Relaxed structures from a DFT study of Al at the Σ11 (332)[1-10] symmetric tilt grain boundary in bcc Mo

They can include metastable forms and reference structures, such as a clean host or a free molecule. Learned potentials proposed many of the starting structures, and made any amorphous part.

A periodic cell (AlMo151), relaxed in r2SCAN with the first 24 atoms held:
152
Lattice="8.9117 5.225 0 -8.9117 5.225 0 0 0 25.9668" pbc="T T T"
Mo 0 1.098 0.653
Mo -4.456 6.323 0.653
Mo 0 6.323 0.653
Mo 4.456 6.323 0.653
Mo -6.684 4.911 0.96
Mo -2.228 4.911 0.96
Mo 2.228 4.911 0.96
Mo 6.684 4.911 0.96
Mo -4.456 3.46 1.868
Mo 0 3.46 1.868
Mo 4.456 3.46 1.868
Mo 0 8.685 1.868
Mo 0 0.848 24.099
Mo -4.456 6.073 24.099
Mo 0 6.073 24.099
Mo 4.456 6.073 24.099
Mo -2.228 2.299 25.007
Mo 2.228 2.299 25.007
Mo -2.228 7.524 25.007
Mo 2.228 7.524 25.007
Mo -4.456 3.711 25.314
Mo 0 3.711 25.314
Mo 4.456 3.711 25.314
Mo 0 8.936 25.314
Mo -2.229 2.024 2.458
Mo 2.227 2.027 2.455
Mo -2.229 7.254 2.456
Mo 2.229 7.252 2.456
Mo -4.459 5.809 3.149
Mo 0.002 0.583 3.152
Mo 0.002 5.809 3.151
Mo 4.454 5.807 3.152
Mo -6.684 4.396 3.785
Mo -2.227 4.399 3.79
Mo 2.229 4.396 3.786
Mo 6.685 4.397 3.788
Mo -4.453 2.968 4.496
Mo -0.003 2.969 4.495
Mo 4.454 2.963 4.489
Mo 0.001 8.189 4.49
Mo -2.227 1.541 5.14
Mo -2.227 6.764 5.138
Mo 2.238 1.542 5.154
Mo 2.222 6.768 5.155
Mo 0.005 0.115 5.813
Mo -4.461 5.334 5.819
Mo 0.008 5.335 5.82
Mo 4.453 5.338 5.812
Mo -2.225 3.903 6.498
Mo 2.226 3.905 6.488
Mo -2.226 9.137 6.474
Mo 2.232 9.129 6.49
Mo 0.001 2.486 7.165
Mo -4.422 7.719 7.19
Mo -0.03 7.72 7.188
Mo 4.461 7.71 7.166
Mo -6.687 6.272 7.84
Mo -2.227 6.253 7.829
Mo 2.236 6.27 7.84
Mo 6.687 6.253 7.85
Mo -4.462 4.845 8.487
Mo 0.013 4.846 8.488
Mo 4.44 4.863 8.479
Mo 0.021 10.089 8.481
Mo -2.224 3.424 9.2
Mo 2.228 3.415 9.206
Al -2.225 8.65 9.237
Mo 2.234 8.641 9.205
Mo 0.008 2.014 9.831
Mo -4.486 7.211 9.83
Mo 0.036 7.209 9.829
Mo 4.455 7.238 9.83
Mo -2.224 5.824 10.502
Mo 6.688 5.837 10.548
Mo -6.678 5.784 10.551
Mo 2.23 5.784 10.55
Mo -4.45 4.342 11.11
Mo 0.001 4.343 11.109
Mo 4.526 4.338 11.064
Mo -0.062 9.562 11.064
Mo -2.225 2.917 12.014
Mo 2.231 2.894 12.059
Mo 2.229 8.116 12.058
Mo -2.225 8.155 12.084
Mo 0.007 1.489 12.331
Mo -4.449 6.717 12.325
Mo -0.002 6.718 12.328
Mo 4.452 6.714 12.329
Mo -4.458 4.14 13.633
Mo 0.003 4.141 13.632
Mo 4.432 4.141 13.608
Mo 0.027 9.367 13.607
Mo 6.685 5.544 13.942
Mo -6.674 5.565 13.972
Mo -2.227 5.557 13.955
Mo 2.221 5.564 13.969
Mo 0 1.786 14.839
Mo -4.454 7.017 14.833
Mo -0.001 7.018 14.834
Mo 4.458 7.01 14.837
Mo -2.227 3.206 15.434
Mo 2.225 3.208 15.443
Mo -2.226 8.435 15.424
Mo 2.234 8.433 15.443
Mo -4.451 4.653 16.13
Mo 0 4.653 16.13
Mo 4.459 4.651 16.122
Mo 0.001 9.876 16.121
Mo -6.683 6.062 16.767
Mo -2.228 6.064 16.762
Mo 2.229 6.062 16.766
Mo 6.684 6.058 16.76
Mo 0.001 2.263 17.472
Mo -4.452 7.492 17.47
Mo 0.001 7.492 17.471
Mo 4.458 7.489 17.472
Mo -2.227 3.687 18.123
Mo 2.229 3.69 18.123
Mo -2.228 8.914 18.121
Mo 2.228 8.914 18.123
Mo -4.454 5.115 18.8
Mo 0.001 5.115 18.799
Mo 4.457 5.115 18.8
Mo 0.001 10.34 18.8
Mo -2.227 1.316 19.471
Mo 2.229 1.316 19.473
Mo -2.227 6.54 19.472
Mo 2.229 6.541 19.473
Mo -4.455 2.74 20.146
Mo -0.001 2.74 20.146
Mo 4.456 2.739 20.144
Mo 0 7.964 20.144
Mo -6.683 4.167 20.824
Mo -2.227 4.168 20.824
Mo 2.229 4.168 20.824
Mo 6.685 4.167 20.823
Mo -0.001 0.364 21.47
Mo -4.456 5.59 21.471
Mo -0.001 5.59 21.472
Mo 4.455 5.589 21.47
Mo -2.227 1.795 22.18
Mo 2.229 1.794 22.18
Mo -2.227 7.02 22.181
Mo 2.229 7.019 22.181
Mo -4.456 3.201 22.817
Mo -0.001 3.201 22.817
Mo 4.456 3.202 22.818
Mo -0.001 8.427 22.818
Mo -6.684 4.648 23.51
Mo -2.228 4.648 23.511
Mo 2.227 4.647 23.511
Mo 6.683 4.648 23.51

A periodic cell (AlMo151), relaxed in r2SCAN with the first 24 atoms held:
152
Lattice="8.9117 5.225 0 -8.9117 5.225 0 0 0 25.9668" pbc="T T T"
Mo 0 1.098 0.653
Mo -4.456 6.323 0.653
Mo 0 6.323 0.653
Mo 4.456 6.323 0.653
Mo -6.684 4.911 0.96
Mo -2.228 4.911 0.96
Mo 2.228 4.911 0.96
Mo 6.684 4.911 0.96
Mo -4.456 3.46 1.868
Mo 0 3.46 1.868
Mo 4.456 3.46 1.868
Mo 0 8.685 1.868
Mo 0 0.848 24.099
Mo -4.456 6.073 24.099
Mo 0 6.073 24.099
Mo 4.456 6.073 24.099
Mo -2.228 2.299 25.007
Mo 2.228 2.299 25.007
Mo -2.228 7.524 25.007
Mo 2.228 7.524 25.007
Mo -4.456 3.711 25.314
Mo 0 3.711 25.314
Mo 4.456 3.711 25.314
Mo 0 8.936 25.314
Mo -2.23 2.035 2.457
Mo 2.228 2.038 2.463
Mo -2.23 7.261 2.462
Mo 2.228 7.26 2.458
Mo -0.001 0.592 3.15
Mo -4.456 5.817 3.15
Mo 0.002 5.817 3.15
Mo 4.456 5.814 3.152
Mo -6.685 4.411 3.784
Mo -2.226 4.411 3.785
Mo 2.226 4.41 3.788
Mo 6.686 4.41 3.788
Mo -4.455 2.979 4.497
Mo -0.001 2.98 4.496
Mo 4.457 2.981 4.496
Mo 0.001 8.205 4.496
Mo -2.228 1.564 5.143
Mo 2.226 1.559 5.138
Mo -2.221 6.785 5.138
Mo 2.234 6.789 5.144
Mo 0.011 0.134 5.832
Mo -4.453 5.35 5.812
Mo -0.006 5.359 5.831
Mo 4.458 5.354 5.819
Mo -6.687 3.934 6.488
Mo -2.218 3.936 6.489
Mo 2.229 3.939 6.484
Mo 6.69 3.94 6.486
Mo -4.452 7.734 7.117
Mo -0.002 2.504 7.165
Mo 0.011 7.73 7.164
Mo 4.462 7.721 7.173
Mo 2.232 6.319 7.838
Mo 6.688 6.321 7.839
Mo -6.648 6.324 7.872
Mo -2.256 6.324 7.871
Mo 4.462 4.839 8.515
Mo -4.45 4.855 8.466
Mo 0.012 4.883 8.492
Mo 0.001 10.107 8.491
Mo -2.218 3.457 9.199
Mo 2.199 3.485 9.183
Mo -2.187 8.71 9.184
Mo 2.232 8.682 9.199
Mo 0 2.052 9.839
Al -4.45 7.261 9.773
Mo 0.011 7.277 9.838
Mo 4.461 7.281 9.837
Mo -6.7 5.829 10.533
Mo -2.197 5.83 10.533
Mo 2.233 5.844 10.528
Mo 6.695 5.843 10.526
Mo 0.007 4.423 11.13
Mo 4.462 4.431 11.126
Mo -4.447 4.463 11.1
Mo 0.009 9.646 11.131
Mo 2.262 2.96 11.945
Mo -2.252 8.187 11.941
Mo -2.22 2.964 11.992
Mo 2.228 8.185 11.991
Mo 0.008 1.555 12.346
Mo 0.003 6.78 12.347
Mo 4.463 6.786 12.327
Mo -4.448 6.764 12.373
Mo -4.461 4.111 13.624
Mo 0.006 4.103 13.636
Mo 4.454 4.112 13.627
Mo -0.01 9.329 13.637
Mo -6.684 5.512 13.916
Mo -2.231 5.509 13.914
Mo 2.23 5.515 13.914
Mo 6.68 5.515 13.915
Mo -0.005 1.727 14.871
Mo -4.459 6.951 14.878
Mo -0.003 6.952 14.871
Mo 4.452 6.962 14.862
Mo -2.231 3.171 15.427
Mo 2.229 3.169 15.426
Mo -2.233 8.393 15.426
Mo 2.226 8.396 15.428
Mo -4.457 4.616 16.13
Mo 0 4.616 16.132
Mo 4.454 4.619 16.126
Mo -0.004 9.841 16.133
Mo -6.688 6.027 16.767
Mo -2.231 6.027 16.768
Mo 2.226 6.027 16.766
Mo 6.68 6.027 16.766
Mo -0.001 2.237 17.477
Mo -4.457 7.464 17.481
Mo -0.001 7.461 17.477
Mo 4.455 7.461 17.474
Mo -2.231 3.66 18.121
Mo 2.226 3.66 18.122
Mo -2.232 8.885 18.122
Mo 2.226 8.885 18.122
Mo -4.457 5.09 18.803
Mo -0.001 5.09 18.801
Mo 4.455 5.091 18.8
Mo -0.002 10.315 18.802
Mo -6.686 6.517 19.476
Mo -2.229 6.517 19.476
Mo 2.227 6.518 19.474
Mo 6.682 6.519 19.474
Mo -4.458 2.721 20.147
Mo -0.002 2.721 20.147
Mo 4.454 2.72 20.146
Mo -0.002 7.946 20.147
Mo -6.685 4.151 20.823
Mo -2.228 4.151 20.824
Mo 2.228 4.151 20.823
Mo 6.683 4.151 20.823
Mo -0.003 0.351 21.474
Mo -4.458 5.575 21.474
Mo -0.001 5.576 21.475
Mo 4.453 5.575 21.473
Mo -2.228 1.783 22.181
Mo 2.228 1.783 22.182
Mo -2.228 7.008 22.181
Mo 2.228 7.008 22.181
Mo -4.458 3.194 22.817
Mo -0.001 3.194 22.817
Mo 4.455 3.193 22.817
Mo -0.001 8.419 22.817
Mo -6.684 4.64 23.513
Mo -2.229 4.64 23.513
Mo 2.228 4.64 23.514
Mo 6.683 4.64 23.514

A periodic cell (Mo152), relaxed in r2SCAN with the first 24 atoms held:
152
Lattice="8.9117 5.225 0 -8.9117 5.225 0 0 0 25.9668" pbc="T T T"
Mo 0 1.098 0.653
Mo -4.456 6.323 0.653
Mo 0 6.323 0.653
Mo 4.456 6.323 0.653
Mo -6.684 4.911 0.96
Mo -2.228 4.911 0.96
Mo 2.228 4.911 0.96
Mo 6.684 4.911 0.96
Mo -4.456 3.46 1.868
Mo 0 3.46 1.868
Mo 4.456 3.46 1.868
Mo 0 8.685 1.868
Mo 0 0.848 24.099
Mo -4.456 6.073 24.099
Mo 0 6.073 24.099
Mo 4.456 6.073 24.099
Mo -2.228 2.299 25.007
Mo 2.228 2.299 25.007
Mo -2.228 7.524 25.007
Mo 2.228 7.524 25.007
Mo -4.456 3.711 25.314
Mo 0 3.711 25.314
Mo 4.456 3.711 25.314
Mo 0 8.936 25.314
Mo -2.228 2.03 2.454
Mo 2.228 2.03 2.454
Mo -2.228 7.255 2.454
Mo 2.227 7.255 2.454
Mo 0.001 0.587 3.149
Mo -4.455 5.812 3.149
Mo 0.001 5.812 3.149
Mo 4.457 5.812 3.149
Mo -6.683 4.403 3.785
Mo -2.227 4.403 3.785
Mo 2.228 4.403 3.785
Mo 6.684 4.403 3.784
Mo -4.455 2.971 4.494
Mo 0 2.971 4.494
Mo 4.456 2.971 4.494
Mo 0.001 8.197 4.494
Mo -2.225 1.549 5.141
Mo 2.231 1.549 5.141
Mo -2.225 6.774 5.141
Mo 2.231 6.774 5.142
Mo 0.002 0.119 5.82
Mo -4.454 5.344 5.819
Mo 0.002 5.344 5.819
Mo 4.458 5.344 5.82
Mo -6.68 3.918 6.492
Mo -2.225 3.918 6.492
Mo 2.231 3.918 6.492
Mo -2.224 9.143 6.492
Mo 0.005 2.493 7.164
Mo -4.451 7.717 7.164
Mo 0.005 7.718 7.164
Mo 4.461 7.718 7.164
Mo -6.68 6.288 7.842
Mo -2.224 6.288 7.842
Mo 2.232 6.288 7.842
Mo 6.687 6.288 7.842
Mo -4.45 4.865 8.49
Mo 0.006 4.865 8.49
Mo 4.462 4.865 8.49
Mo 0.006 10.09 8.49
Mo -2.222 3.434 9.198
Mo 2.234 3.433 9.198
Mo -2.221 8.658 9.198
Mo 2.235 8.659 9.199
Mo 0.006 2.025 9.835
Mo -4.45 7.25 9.835
Mo 0.005 7.25 9.835
Mo 4.461 7.25 9.835
Mo -6.677 5.806 10.529
Mo -2.22 5.806 10.529
Mo 2.235 5.807 10.529
Mo 6.691 5.807 10.528
Mo -4.448 4.377 11.115
Mo 0.008 4.378 11.114
Mo 4.464 4.377 11.114
Mo 0.007 9.602 11.114
Mo -2.224 2.926 12.021
Mo 2.233 2.928 12.022
Mo -2.224 8.153 12.021
Mo 2.233 8.15 12.022
Mo 0.004 1.513 12.332
Mo -4.451 6.738 12.332
Mo 0.006 6.738 12.332
Mo 4.461 6.738 12.332
Mo -4.458 4.125 13.634
Mo -0.003 4.123 13.634
Mo 4.454 4.123 13.634
Mo -0.001 9.348 13.634
Mo -6.684 5.54 13.943
Mo -2.228 5.54 13.943
Mo 2.227 5.537 13.942
Mo 6.684 5.537 13.942
Mo -0.002 1.763 14.853
Mo -4.458 6.988 14.853
Mo -0.002 6.988 14.853
Mo 4.454 6.988 14.852
Mo -2.229 3.192 15.437
Mo 2.227 3.192 15.437
Mo -2.229 8.417 15.437
Mo 2.227 8.417 15.437
Mo -4.456 4.637 16.131
Mo -0.001 4.638 16.131
Mo 4.455 4.638 16.131
Mo 0 9.863 16.131
Mo -6.686 6.047 16.768
Mo -2.231 6.047 16.768
Mo 2.225 6.046 16.767
Mo 6.682 6.046 16.768
Mo 0 2.253 17.477
Mo -4.456 7.478 17.476
Mo 0 7.478 17.477
Mo 4.456 7.478 17.477
Mo -2.23 3.676 18.125
Mo 2.226 3.676 18.125
Mo -2.229 8.901 18.125
Mo 2.226 8.901 18.125
Mo -4.457 5.104 18.802
Mo -0.001 5.105 18.802
Mo 4.455 5.105 18.802
Mo -0.001 10.33 18.802
Mo 2.227 1.306 19.475
Mo -2.229 6.531 19.475
Mo 2.227 6.531 19.475
Mo 6.683 6.531 19.475
Mo -4.457 2.732 20.148
Mo -0.001 2.732 20.148
Mo 4.455 2.732 20.148
Mo -0.001 7.957 20.148
Mo -6.684 4.16 20.825
Mo -2.228 4.16 20.825
Mo 2.228 4.16 20.825
Mo 6.684 4.161 20.825
Mo -0.002 0.359 21.473
Mo -4.458 5.584 21.473
Mo -0.002 5.584 21.473
Mo 4.454 5.584 21.474
Mo -2.228 1.79 22.182
Mo 2.228 1.79 22.182
Mo -2.228 7.015 22.182
Mo 2.228 7.014 22.182
Mo -4.457 3.198 22.818
Mo -0.001 3.198 22.818
Mo 4.455 3.199 22.818
Mo -0.001 8.423 22.818
Mo -6.685 4.645 23.512
Mo -2.229 4.645 23.512
Mo 2.227 4.645 23.513
Mo 6.683 4.645 23.513

A slab (AlMo151), relaxed in r2SCAN with the first 24 atoms held:
152
Lattice="8.9117 5.225 0 -8.9117 5.225 0 0 0 37.54" pbc="T T F"
Mo -0.002 0.821 16.909
Mo -4.458 6.046 16.909
Mo -0.002 6.046 16.909
Mo 4.454 6.046 16.909
Mo -2.23 2.281 17.808
Mo 2.226 2.281 17.808
Mo -2.23 7.506 17.808
Mo 2.226 7.506 17.808
Mo -4.458 3.699 18.123
Mo -0.002 3.699 18.123
Mo 4.454 3.699 18.123
Mo -0.002 8.924 18.123
Mo -0.002 1.111 19.419
Mo -4.458 6.336 19.419
Mo -0.002 6.336 19.419
Mo 4.454 6.336 19.419
Mo -6.686 4.928 19.713
Mo -2.23 4.928 19.713
Mo 2.226 4.928 19.713
Mo 6.682 4.928 19.713
Mo -4.458 3.476 20.641
Mo -0.002 3.476 20.641
Mo 4.454 3.476 20.641
Mo -0.002 8.701 20.641
Mo -4.458 4.199 6.489
Mo -0.002 4.199 6.489
Mo 4.454 4.199 6.489
Mo -0.002 9.424 6.489
Mo -6.687 5.541 7.049
Mo -2.231 5.541 7.049
Mo 2.225 5.541 7.049
Mo 6.681 5.541 7.049
Mo -0.002 1.807 7.622
Mo -4.458 7.032 7.622
Mo -0.002 7.032 7.622
Mo 4.454 7.032 7.622
Mo -2.228 3.155 8.182
Mo 2.228 3.155 8.182
Mo -2.228 8.38 8.182
Mo 2.228 8.38 8.182
Mo -4.457 4.622 8.912
Mo -0.001 4.622 8.911
Mo 4.455 4.622 8.912
Mo -0.001 9.847 8.911
Mo -6.685 6.01 9.571
Mo -2.229 6.01 9.571
Mo 2.226 6.01 9.571
Mo 6.682 6.01 9.571
Mo 0 2.244 10.253
Mo -4.456 7.469 10.253
Mo 0 7.469 10.253
Mo 4.456 7.469 10.253
Mo -2.231 3.654 10.928
Mo 2.225 3.654 10.928
Mo -2.231 8.879 10.928
Mo 2.225 8.879 10.928
Mo -4.457 5.084 11.631
Mo -0.001 5.084 11.632
Mo 4.455 5.084 11.631
Mo -0.001 10.309 11.632
Mo -6.686 6.516 12.288
Mo -2.231 6.516 12.288
Mo 2.226 6.516 12.288
Mo 6.681 6.516 12.288
Mo -4.459 2.72 12.957
Mo -0.003 2.72 12.957
Mo 4.453 2.72 12.956
Mo -0.003 7.945 12.957
Mo -6.686 4.139 13.641
Mo -2.23 4.139 13.641
Mo 2.226 4.139 13.641
Mo 6.682 4.139 13.641
Mo -0.003 0.335 14.276
Mo -4.459 5.561 14.276
Mo -0.003 5.56 14.276
Mo 4.453 5.561 14.277
Mo -2.23 1.766 14.98
Mo 2.225 1.766 14.98
Mo -2.231 6.991 14.98
Mo 2.225 6.991 14.98
Mo -4.459 3.174 15.62
Mo -0.003 3.174 15.62
Mo 4.453 3.174 15.621
Mo -0.003 8.399 15.62
Mo -6.687 4.621 16.31
Mo -2.231 4.621 16.31
Mo 2.225 4.622 16.311
Mo 6.681 4.621 16.31
Mo -2.231 2.044 21.227
Mo 2.223 2.044 21.22
Mo -2.229 7.269 21.218
Mo 2.225 7.27 21.228
Mo -0.001 0.599 21.923
Mo -4.46 5.821 21.921
Mo -0.006 5.824 21.923
Mo 4.452 5.824 21.916
Mo -6.687 4.416 22.56
Mo -2.23 4.416 22.561
Mo 2.226 4.414 22.56
Mo 6.682 4.414 22.561
Mo -4.458 2.982 23.266
Mo -0.003 2.984 23.261
Mo 4.453 2.985 23.252
Mo -0.004 8.209 23.261
Mo -2.233 1.562 23.897
Mo 2.233 1.566 23.907
Mo -2.237 6.79 23.906
Mo 2.227 6.787 23.897
Mo -0.001 0.145 24.581
Mo -4.459 5.367 24.587
Mo -0.002 5.369 24.583
Mo 4.453 5.361 24.588
Mo -6.688 3.937 25.249
Mo -2.228 3.938 25.251
Mo 2.224 3.937 25.252
Mo 6.682 3.937 25.255
Mo -0.002 2.506 25.905
Mo -4.456 7.734 25.931
Mo -0.002 7.733 25.904
Mo 4.456 7.737 25.917
Mo -6.689 6.296 26.613
Mo -2.226 6.297 26.613
Mo 2.229 6.304 26.612
Mo 6.681 6.304 26.609
Mo -4.457 4.883 27.279
Mo -0.006 4.894 27.296
Mo 4.455 4.888 27.286
Mo 0.007 10.117 27.296
Mo -2.223 3.437 27.969
Mo 2.212 3.437 27.968
Mo -2.212 8.664 27.967
Mo 2.221 8.66 27.967
Mo -4.455 7.279 28.538
Mo -0.003 2.035 28.617
Mo 4.457 7.246 28.629
Mo 0.001 7.259 28.618
Mo -6.617 5.839 29.407
Mo -2.294 5.839 29.405
Mo 2.244 5.813 29.354
Mo 6.669 5.812 29.35
Mo -4.458 4.404 29.898
Mo 4.457 4.394 29.938
Mo 0.001 4.471 29.907
Mo -0.003 9.696 29.907
Mo -2.212 2.975 30.491
Mo 2.151 3.002 30.485
Mo -2.153 8.229 30.486
Mo 2.209 8.198 30.488
Mo -0.025 1.621 31.043
Mo 0.014 6.848 31.043
Mo 4.455 6.84 31.046
Al -4.457 6.85 31.129

A slab (AlMo151), relaxed in r2SCAN with the first 24 atoms held:
152
Lattice="8.9117 5.225 0 -8.9117 5.225 0 0 0 37.54" pbc="T T F"
Mo -0.002 0.821 16.909
Mo -4.458 6.046 16.909
Mo -0.002 6.046 16.909
Mo 4.454 6.046 16.909
Mo -2.23 2.281 17.808
Mo 2.226 2.281 17.808
Mo -2.23 7.506 17.808
Mo 2.226 7.506 17.808
Mo -4.458 3.699 18.123
Mo -0.002 3.699 18.123
Mo 4.454 3.699 18.123
Mo -0.002 8.924 18.123
Mo -0.002 1.111 19.419
Mo -4.458 6.336 19.419
Mo -0.002 6.336 19.419
Mo 4.454 6.336 19.419
Mo -6.686 4.928 19.713
Mo -2.23 4.928 19.713
Mo 2.226 4.928 19.713
Mo 6.682 4.928 19.713
Mo -4.458 3.476 20.641
Mo -0.002 3.476 20.641
Mo 4.454 3.476 20.641
Mo -0.002 8.701 20.641
Mo -4.458 4.199 6.487
Mo -0.002 4.199 6.487
Mo 4.454 4.199 6.487
Mo -0.002 9.424 6.487
Mo -6.687 5.54 7.046
Mo -2.231 5.54 7.046
Mo 2.225 5.54 7.046
Mo 6.681 5.54 7.046
Mo -0.002 1.807 7.62
Mo -4.458 7.032 7.62
Mo -0.002 7.032 7.62
Mo 4.454 7.032 7.62
Mo -2.228 3.154 8.18
Mo 2.228 3.154 8.18
Mo -2.228 8.379 8.18
Mo 2.228 8.379 8.18
Mo -4.457 4.621 8.91
Mo -0.001 4.621 8.91
Mo 4.455 4.621 8.91
Mo -0.001 9.846 8.91
Mo -6.685 6.01 9.569
Mo -2.229 6.01 9.569
Mo 2.226 6.01 9.569
Mo 6.682 6.01 9.569
Mo 0 2.243 10.252
Mo -4.456 7.468 10.252
Mo 0 7.468 10.252
Mo 4.455 7.468 10.252
Mo -2.231 3.654 10.927
Mo 2.225 3.653 10.927
Mo -2.231 8.878 10.927
Mo 2.225 8.878 10.927
Mo -4.457 5.084 11.63
Mo -0.001 5.083 11.63
Mo 4.455 5.083 11.63
Mo -0.001 10.308 11.63
Mo -6.686 6.515 12.287
Mo -2.231 6.515 12.287
Mo 2.225 6.515 12.287
Mo 6.681 6.515 12.287
Mo -4.459 2.719 12.956
Mo -0.003 2.719 12.956
Mo 4.453 2.719 12.956
Mo -0.003 7.944 12.956
Mo -6.686 4.138 13.64
Mo -2.23 4.138 13.64
Mo 2.226 4.138 13.64
Mo 6.682 4.138 13.64
Mo -0.003 0.335 14.276
Mo -4.459 5.56 14.276
Mo -0.003 5.56 14.276
Mo 4.453 5.56 14.276
Mo -2.23 1.765 14.979
Mo 2.225 1.765 14.979
Mo -2.23 6.99 14.979
Mo 2.226 6.99 14.979
Mo -4.459 3.173 15.62
Mo -0.003 3.173 15.62
Mo 4.453 3.173 15.619
Mo -0.003 8.398 15.619
Mo -6.687 4.621 16.311
Mo -2.231 4.621 16.31
Mo 2.225 4.621 16.311
Mo 6.681 4.621 16.311
Mo -2.231 2.048 21.222
Mo 2.224 2.047 21.23
Mo -2.231 7.268 21.228
Mo 2.225 7.271 21.232
Mo -0.003 0.599 21.921
Mo -4.46 5.823 21.921
Mo -0.003 5.823 21.922
Mo 4.453 5.824 21.92
Mo -6.686 4.416 22.559
Mo -2.229 4.415 22.562
Mo 2.224 4.415 22.561
Mo 6.682 4.418 22.551
Mo -4.457 2.985 23.265
Mo -0.006 2.985 23.266
Mo 4.456 2.988 23.27
Mo -0.007 8.212 23.27
Mo -2.23 1.561 23.902
Mo 2.224 1.566 23.901
Mo -2.23 6.79 23.9
Mo 2.229 6.791 23.902
Mo 0 0.142 24.584
Mo -4.461 5.368 24.585
Mo -0.001 5.368 24.587
Mo 4.451 5.367 24.584
Mo -6.684 3.939 25.253
Mo -2.231 3.945 25.26
Mo 2.222 3.939 25.254
Mo 6.681 3.938 25.261
Mo -0.006 2.509 25.917
Mo -4.463 7.725 25.905
Mo 0.005 7.726 25.905
Mo 4.46 7.735 25.918
Mo -6.681 6.301 26.62
Mo -2.232 6.301 26.602
Mo 2.221 6.302 26.619
Mo 6.682 6.308 26.611
Mo -4.456 4.888 27.297
Mo -0.002 4.889 27.297
Mo 4.449 4.89 27.283
Mo 0.006 10.114 27.284
Mo -2.229 8.68 27.888
Mo -2.229 3.434 27.977
Mo 2.225 3.427 27.971
Mo 2.229 8.651 27.971
Mo -0.011 2.034 28.634
Mo -4.411 7.282 28.649
Mo -0.049 7.281 28.649
Mo 4.465 7.258 28.634
Mo 6.683 5.759 29.338
Mo -6.678 5.805 29.353
Mo -2.23 5.771 29.363
Mo 2.222 5.804 29.352
Mo 4.433 4.435 29.904
Mo -4.463 4.452 29.931
Mo 0.004 4.453 29.931
Mo 0.02 9.662 29.908
Mo 2.224 2.947 30.496
Mo -2.233 2.956 30.51
Mo 2.227 8.169 30.494
Al -2.229 8.263 30.58
Mo -0.016 1.609 31.05
Mo 0.066 6.828 31.05
Mo -4.529 6.831 31.05
Mo 4.465 6.834 31.05
